Relaxed structures from a DFT study of the aqueous cleavage of the Si-O bond of Si(OSiH3)(OH)2-OH (a cluster model of SiO2) by HF; 3 further explicit waters

They can include metastable forms and fragments. Learned potentials proposed many of the starting structures.

The reactants' complex (1 F, 13 H, 7 O and 2 Si atoms, singlet), relaxed in B3LYP-D4 in a continuum of water:
23
pbc="F F F"
O -1.496 -0.099 -0.857
Si -0.324 -1.05 -0.247
O 0.183 -0.611 1.232
O -0.91 -2.558 -0.167
Si -2.122 -3.598 0.226
O 1.018 -1.051 -1.208
F -0.818 2.31 -1.736
O 0.106 1.973 2.085
O 2.855 1.004 -0.983
O 1.017 2.827 -0.341
H -1.27 0.801 -1.199
H 0.138 0.329 1.533
H -3.392 -3.153 -0.397
H -1.755 -4.939 -0.282
H -2.284 -3.646 1.699
H 0.922 -1.326 -2.133
H 0.031 2.564 -1.106
H 0.655 2.145 2.867
H -0.78 2.295 2.318
H 3.475 0.801 -0.265
H 1.749 2.179 -0.557
H 0.723 2.595 0.576
H 2.279 0.208 -1.059

The products' complex (1 F, 13 H, 7 O and 2 Si atoms, singlet), relaxed in B3LYP-D4 in a continuum of water:
23
pbc="F F F"
O -1.044 0.576 -1.433
Si -0.238 1.811 -0.756
O 1.365 1.626 -0.74
O -0.885 2.101 0.696
Si -0.854 1.888 2.331
O 2.289 -0.47 0.566
F -0.497 3.138 -1.628
O 0.598 -2.431 -0.297
O -1.89 -1.491 0.282
O 0.291 -1.259 -2.769
H -0.538 -0.062 -2.023
H 1.748 0.841 -0.244
H -1.569 3.024 2.954
H -1.534 0.614 2.668
H 0.55 1.843 2.802
H 1.137 -0.944 -3.121
H 1.704 -1.232 0.327
H -0.317 -2.208 0.014
H 2.182 -0.355 1.523
H -1.735 -0.689 -0.264
H -2.018 -1.16 1.184
H 0.522 -1.791 -1.97
H 0.733 -3.371 -0.104

An intermediate (1 F, 13 H, 7 O and 2 Si atoms, singlet), relaxed in B3LYP-D4 in a continuum of water:
23
pbc="F F F"
O 1.73 0.77 -0.25
Si 0.2 1.478 -0.147
O -0.414 2.378 -1.418
O -0.53 0.026 -0.84
Si -1.497 -0.126 -2.17
O -0.693 1.261 1.271
F 0.918 2.914 0.538
O -0.1 -2.118 0.467
O 2.428 -1.766 0.389
O -0.915 -1.066 2.649
H 2.429 1.354 0.078
H -0.204 3.322 -1.38
H -1.86 -1.565 -2.242
H -0.796 0.241 -3.424
H -2.746 0.664 -2.05
H -0.524 1.959 1.922
H 2.868 -2.206 -0.355
H 0.927 -2.132 0.486
H -0.426 -1.848 1.403
H -0.307 -1.279 -0.101
H 2.271 -0.83 0.095
H -1.842 -1.256 2.866
H -0.917 -0.174 2.213

An intermediate (1 F, 13 H, 7 O and 2 Si atoms, singlet), relaxed in B3LYP-D4 in a continuum of water:
23
pbc="F F F"
O -1.433 1.432 1.655
Si -0.712 0.095 0.98
O 0.211 1.298 -0.097
O 0.763 -0.447 1.497
Si 1.309 -1.684 2.435
O -1.349 -0.594 -0.41
F -1.576 -0.987 1.993
O 2.122 0.301 -1.573
O -1.227 2.779 -1.738
O 0.331 -1.57 -2.375
H -2.098 1.218 2.326
H -0.343 1.87 -0.709
H 2.79 -1.659 2.369
H 0.823 -2.992 1.93
H 0.883 -1.516 3.846
H -1.984 -1.304 -0.23
H -1.441 3.65 -1.367
H 1.592 -0.446 -1.953
H 2.826 -0.118 -1.054
H 0.984 0.928 -0.635
H -2.088 2.366 -1.911
H -0.333 -1.231 -1.729
H -0.049 -1.391 -3.249

An intermediate (1 F, 13 H, 7 O and 2 Si atoms, singlet), relaxed in B3LYP-D4 in a continuum of water:
23
pbc="F F F"
O -1.327 0.608 -2.204
Si -0.931 -0.151 -0.78
O -1.231 0.598 0.691
O -0.02 -1.53 -0.753
Si -0.296 -3.132 -0.497
O 0.67 0.794 -0.878
F -2.416 -1.006 -0.726
O 0.586 0.184 2.75
O 2.499 0.046 0.833
O 0.493 3.425 -0.779
H -2.217 0.397 -2.522
H -2.1 0.38 1.063
H -1.121 -3.716 -1.583
H -0.974 -3.352 0.805
H 1.024 -3.805 -0.477
H 0.598 1.795 -0.847
H -0.111 0.329 2.066
H 0.367 -0.668 3.156
H 1.924 0.07 1.642
H 3.18 0.721 0.977
H 1.407 0.516 -0.244
H 0.133 3.794 -1.602
H -0.136 3.7 -0.092
